Relaxed structures: Pn-3m Cu2O(111) on P4/nmm BaHCl(001)

3 cells of Cu2O(111) on 5 of BaHCl(001), with [10-1] along [110]; the film is strained by +3.0% and −0.8% in the plane and −1.9% along its normal. The learned potential PET-MAD placed the film on the substrate, for up to three pairs of terminations. DFT then relaxed up to 6 Å on each side of the interface, with the rest of the substrate held and the rest of the film rigid, and the same atoms of each slab alone.

The interface (30 Ba, 30 Cl, 108 Cu, 30 H and 54 O atoms), relaxed in r2SCAN+rVV10:
252
Lattice="4.369 4.369 0 -13.1071 8.7381 0 0 0 56" pbc="T T F"
Cl -6.553 4.371 7.447
Cl -2.184 4.371 7.447
Cl 2.185 4.371 7.447
Cl -10.922 8.74 7.447
Cl -6.553 8.74 7.447
Ba 0.002 2.184 8.485
Ba -8.736 6.553 8.485
Ba -4.367 6.553 8.485
Ba 0.002 6.553 8.485
Ba -8.736 10.922 8.485
H -2.189 2.182 9.979
H 2.18 2.182 9.979
H -4.37 4.366 9.979
H -0.001 4.366 9.979
H 4.368 4.366 9.979
H -6.558 6.551 9.979
H -2.189 6.551 9.979
H -8.739 8.735 9.979
H -4.37 8.735 9.979
H -6.558 10.921 9.979
Ba -6.557 4.371 11.467
Ba -2.188 4.371 11.467
Ba 2.181 4.371 11.467
Ba -10.926 8.74 11.467
Ba -6.557 8.74 11.467
Cl 0 2.185 12.459
Cl -8.738 6.554 12.459
Cl -4.369 6.554 12.459
Cl 0 6.554 12.459
Cl -8.738 10.923 12.459
Cl -6.554 4.369 14.662
Cl -2.184 4.369 14.662
Cl 2.185 4.369 14.662
Cl -10.923 8.738 14.662
Cl -6.554 8.738 14.662
Ba 0 2.185 15.657
Ba -8.738 6.554 15.657
Ba -4.369 6.554 15.657
Ba 0 6.554 15.657
Ba -8.738 10.923 15.657
H 0 0 17.154
H -2.184 2.184 17.154
H 2.185 2.185 17.154
H -4.369 4.369 17.154
H 0 4.369 17.154
H -6.554 6.554 17.154
H -2.184 6.554 17.154
H -8.738 8.738 17.154
H -4.369 8.738 17.154
H -6.554 10.923 17.154
Ba -6.554 4.369 18.651
Ba -2.184 4.369 18.651
Ba 2.185 4.369 18.651
Ba -10.923 8.738 18.651
Ba -6.554 8.738 18.651
Cl 0 2.185 19.647
Cl -8.738 6.554 19.647
Cl -4.369 6.554 19.647
Cl 0 6.554 19.647
Cl -8.738 10.923 19.647
Cl -6.554 4.369 21.849
Cl -2.184 4.369 21.849
Cl 2.185 4.369 21.849
Cl -10.923 8.738 21.849
Cl -6.554 8.738 21.849
Ba -4.315 6.604 22.828
Ba 0.006 6.577 22.814
Ba -8.783 10.878 22.767
Ba -0.05 2.126 22.893
Ba -8.694 6.576 22.919
H -2.275 2.211 24.313
H -0.059 4.396 24.319
H -6.388 6.629 24.342
H -4.31 8.742 24.333
H -8.775 8.809 24.333
H -10.964 10.801 24.303
H -6.631 10.905 24.284
H -8.817 12.931 24.322
H -4.261 4.439 24.404
H -2.102 6.603 24.446
Ba 2.051 4.216 25.823
Ba -11.04 8.592 25.785
Ba -6.53 8.885 25.848
Ba -2.112 4.386 25.857
Ba -6.396 4.504 25.896
Cl -8.574 6.644 26.412
Cl -0.185 1.968 26.464
Cl 0.257 6.564 26.848
Cl -4.254 6.915 26.87
Cl -9.137 10.707 26.865
O -6.506 10.556 28.385
O 1.17 3.751 28.508
O -5.521 4.453 28.506
Cu -3.35 2.273 28.932
Cu -4.312 7.488 28.968
Cu -9.564 10.258 28.971
Cu 0.755 2.027 29.078
Cu -9.273 6.706 29.107
Cu -7.469 11.928 29.148
Cu 2.793 4.16 29.228
Cu -0.393 4.462 29.181
Cu -3.815 4.856 29.151
Cu -6.459 5.843 29.22
Cu -1.596 7.171 29.198
Cu -7.004 8.998 29.187
O -2.02 5.356 29.427
O 0.192 0.289 29.504
O -7.564 7.279 29.548
O -2.577 2.313 30.653
O -9.82 9.678 30.738
O -4.203 8.007 30.759
Cu 0.022 0.079 31.333
Cu -0.911 2.854 31.263
Cu -1.845 5.509 31.282
Cu -10.318 7.989 31.32
Cu -5.324 9.349 31.331
Cu 2.053 2.155 31.38
Cu -3.872 3.429 31.372
Cu 1.303 5.048 31.366
Cu -4.713 6.334 31.381
Cu -7.538 7.206 31.371
Cu -2.522 8.48 31.376
Cu -8.164 10.169 31.375
O 0.758 3.366 31.907
O -5.186 4.62 31.906
O -6.473 10.672 31.908
O 4.176 4.22 33.149
O -1.651 5.674 33.12
O -7.474 7.128 33.193
Cu -1.429 1.084 33.72
Cu 0.757 3.269 33.72
Cu -2.154 3.995 33.718
Cu -5.069 4.725 33.72
Cu -7.979 5.452 33.718
Cu 0.028 6.182 33.719
Cu -2.886 6.91 33.72
Cu -5.797 7.638 33.719
Cu -8.711 8.366 33.72
Cu -11.622 9.095 33.719
Cu -6.525 10.55 33.72
Cu -9.436 11.277 33.718
O -2.664 2.32 34.285
O -4.12 8.145 34.285
O -9.946 9.601 34.285
O 0.778 3.247 35.556
O -5.048 4.703 35.556
O -6.504 10.529 35.556
Cu 0.273 1.568 36.119
Cu -2.642 2.298 36.121
Cu 2.456 3.755 36.119
Cu -0.459 4.482 36.12
Cu -3.37 5.211 36.119
Cu -6.284 5.939 36.12
Cu -9.195 6.667 36.119
Cu -1.183 7.394 36.119
Cu -4.098 8.123 36.121
Cu -7.009 8.85 36.119
Cu -9.923 9.58 36.121
Cu -7.74 11.764 36.12
O 4.132 4.261 36.686
O -1.693 5.718 36.686
O -7.518 7.174 36.686
O -2.62 2.276 37.956
O -4.077 8.102 37.956
O -9.902 9.558 37.956
Cu 1.969 2.055 38.521
Cu -0.943 2.784 38.52
Cu -3.857 3.512 38.521
Cu 4.155 4.24 38.521
Cu 1.244 4.966 38.52
Cu -1.671 5.696 38.521
Cu -4.581 6.423 38.52
Cu -7.496 7.152 38.521
Cu -10.407 7.879 38.52
Cu -2.399 8.609 38.52
Cu -5.313 9.337 38.521
Cu -8.224 10.065 38.52
O 0.734 3.291 39.087
O -5.091 4.747 39.087
O -6.548 10.572 39.087
O 4.176 4.218 40.357
O -1.649 5.674 40.357
O -7.475 7.131 40.357
Cu -1.429 1.084 40.921
Cu 0.757 3.269 40.922
Cu -2.154 3.995 40.92
Cu -5.069 4.725 40.922
Cu -7.979 5.452 40.92
Cu 0.028 6.182 40.92
Cu -2.886 6.91 40.921
Cu -5.797 7.638 40.92
Cu -8.711 8.366 40.921
Cu -11.622 9.095 40.92
Cu -6.525 10.55 40.922
Cu -9.436 11.277 40.92
O -2.664 2.32 41.487
O -4.12 8.145 41.487
O -9.946 9.601 41.487
O 0.778 3.247 42.757
O -5.048 4.703 42.757
O -6.504 10.529 42.757
Cu 0.273 1.568 43.321
Cu -2.642 2.298 43.323
Cu 2.456 3.755 43.321
Cu -0.459 4.482 43.322
Cu -3.37 5.211 43.321
Cu -6.284 5.939 43.322
Cu -9.195 6.667 43.321
Cu -1.183 7.394 43.321
Cu -4.098 8.123 43.323
Cu -7.009 8.85 43.321
Cu -9.923 9.58 43.323
Cu -7.74 11.764 43.322
O 4.132 4.261 43.888
O -1.693 5.718 43.888
O -7.518 7.174 43.888
O -2.609 2.24 45.129
O -4.065 8.065 45.129
O -9.891 9.522 45.129
Cu -0.905 2.818 45.533
Cu -2.361 8.643 45.533
Cu -8.187 10.1 45.533
Cu 1.979 2.039 45.64
Cu -3.846 3.496 45.64
Cu -5.303 9.321 45.64
Cu 1.274 4.926 45.697
Cu -1.75 5.46 45.72
Cu -4.552 6.383 45.697
Cu -7.576 6.916 45.72
Cu -10.377 7.839 45.697
Cu -9.032 12.741 45.72
O 0.753 3.261 46.232
O -5.072 4.718 46.232
O -6.528 10.543 46.232
O -1.795 5.189 47.56
O -7.62 6.645 47.56
O -9.077 12.471 47.56
Cu 0.18 2.226 47.728
Cu -1.276 8.051 47.728
Cu -7.101 9.507 47.728
Cu -2.223 3.438 47.996
Cu 2.771 5.013 48.019
Cu -0.097 5.827 47.96
Cu -3.055 6.469 48.019
Cu -5.922 7.283 47.96
Cu -8.88 7.926 48.019
Cu -11.748 8.739 47.96
Cu -3.68 9.263 47.996
Cu -9.505 10.719 47.996
O 1.548 6.209 48.606
O -4.277 7.665 48.606
O -10.102 9.122 48.606

The strained slab of Pn-3m Cu2O(111) alone (108 Cu and 54 O atoms), relaxed in r2SCAN+rVV10:
162
Lattice="4.369 4.369 0 -13.1071 8.7381 0 0 0 33.6" pbc="T T F"
O 0.873 3.687 6.714
O -5.418 4.695 6.701
O -7.103 10.324 6.708
Cu 0.507 2.016 7.336
Cu 2.525 4.157 7.274
Cu -0.491 4.708 7.327
Cu -3.758 5.096 7.317
Cu -6.643 5.87 7.326
Cu -1.505 7.411 7.273
Cu -7.587 8.682 7.281
Cu -5.433 10.664 7.348
Cu -7.965 11.797 7.319
Cu -3.581 2.451 7.538
Cu -10.043 10.561 7.576
O -0.101 0.286 7.695
O -2.029 5.682 7.698
O -8.094 6.952 7.72
Cu -5.338 7.963 7.66
O -2.456 2.405 9.063
O -4.062 8.1 9.066
O -10.061 9.392 9.079
Cu -0.807 2.96 9.603
Cu 4.214 4.439 9.552
Cu -1.829 5.679 9.554
Cu -7.766 7.036 9.562
Cu -10.618 7.738 9.607
Cu -2.404 8.611 9.636
Cu 1.427 5.108 9.68
Cu -4.556 6.44 9.692
Cu -8.391 9.862 9.702
Cu 1.94 1.972 9.785
Cu -3.719 3.576 9.759
Cu -5.298 9.293 9.775
O 0.87 3.425 10.185
O -5.087 4.743 10.177
O -6.701 10.423 10.186
O 4.175 4.203 11.393
O -1.641 5.666 11.397
O -7.47 7.119 11.392
Cu -1.427 1.072 11.991
Cu 0.759 3.256 11.992
Cu -2.151 3.983 11.99
Cu -5.066 4.712 11.992
Cu -7.977 5.439 11.99
Cu 0.031 6.169 11.99
Cu -2.883 6.897 11.991
Cu -5.794 7.625 11.99
Cu -8.708 8.353 11.991
Cu -11.62 9.082 11.99
Cu -6.522 10.538 11.992
Cu -9.433 11.264 11.99
O -2.661 2.307 12.557
O -4.117 8.132 12.557
O -9.943 9.589 12.557
O 0.781 3.234 13.827
O -5.045 4.691 13.827
O -6.501 10.516 13.827
Cu 0.276 1.555 14.39
Cu -2.639 2.285 14.392
Cu 2.458 3.742 14.391
Cu -0.456 4.47 14.392
Cu -3.367 5.198 14.391
Cu -6.281 5.926 14.392
Cu -9.192 6.655 14.391
Cu -1.18 7.381 14.39
Cu -4.095 8.111 14.392
Cu -7.006 8.837 14.39
Cu -9.92 9.567 14.392
Cu -7.737 11.752 14.392
O 4.135 4.249 14.958
O -1.69 5.705 14.958
O -7.516 7.162 14.958
O -2.618 2.264 16.228
O -4.074 8.089 16.228
O -9.899 9.545 16.228
Cu 1.971 2.043 16.792
Cu -0.94 2.771 16.791
Cu -3.854 3.499 16.792
Cu 4.158 4.227 16.793
Cu 1.247 4.954 16.791
Cu -1.668 5.683 16.793
Cu -4.579 6.41 16.791
Cu -7.493 7.14 16.793
Cu -10.404 7.866 16.791
Cu -2.396 8.596 16.791
Cu -5.31 9.324 16.792
Cu -8.222 10.053 16.791
O 0.737 3.278 17.358
O -5.088 4.734 17.358
O -6.545 10.56 17.358
O 4.179 4.205 18.628
O -1.647 5.662 18.628
O -7.472 7.118 18.628
Cu -1.427 1.072 19.193
Cu 0.759 3.256 19.194
Cu -2.151 3.983 19.192
Cu -5.066 4.712 19.194
Cu -7.977 5.439 19.192
Cu 0.031 6.169 19.192
Cu -2.883 6.897 19.193
Cu -5.794 7.625 19.192
Cu -8.708 8.353 19.193
Cu -11.62 9.082 19.192
Cu -6.522 10.538 19.194
Cu -9.433 11.264 19.192
O -2.661 2.307 19.759
O -4.117 8.132 19.759
O -9.943 9.589 19.759
O 0.781 3.234 21.029
O -5.045 4.691 21.029
O -6.501 10.516 21.029
Cu 0.276 1.555 21.592
Cu -2.639 2.285 21.594
Cu 2.458 3.742 21.593
Cu -0.456 4.47 21.594
Cu -3.367 5.198 21.593
Cu -6.281 5.926 21.594
Cu -9.192 6.655 21.593
Cu -1.18 7.381 21.592
Cu -4.095 8.111 21.594
Cu -7.006 8.837 21.592
Cu -9.92 9.567 21.594
Cu -7.737 11.752 21.594
O 4.135 4.249 22.16
O -1.69 5.705 22.16
O -7.516 7.162 22.16
O -2.606 2.227 23.401
O -4.063 8.053 23.401
O -9.888 9.509 23.401
Cu -0.902 2.805 23.804
Cu -2.358 8.631 23.804
Cu -8.184 10.087 23.804
Cu 1.982 2.026 23.911
Cu -3.843 3.483 23.911
Cu -5.3 9.308 23.911
Cu 1.276 4.913 23.968
Cu -1.748 5.447 23.991
Cu -4.549 6.37 23.968
Cu -7.573 6.903 23.991
Cu -10.374 7.826 23.968
Cu -9.029 12.729 23.991
O 0.756 3.248 24.503
O -5.069 4.705 24.503
O -6.525 10.53 24.503
O -1.792 5.176 25.832
O -7.617 6.633 25.832
O -9.074 12.458 25.832
Cu 0.183 2.213 26
Cu -1.273 8.038 26
Cu -7.099 9.495 26
Cu -0.094 5.814 26.232
Cu -5.92 7.27 26.232
Cu -11.745 8.726 26.232
Cu -2.22 3.425 26.267
Cu 2.773 5 26.29
Cu -3.052 6.456 26.29
Cu -8.877 7.913 26.29
Cu -3.677 9.25 26.267
Cu -9.502 10.707 26.267
O 1.551 6.196 26.877
O -4.274 7.653 26.877
O -10.099 9.109 26.877
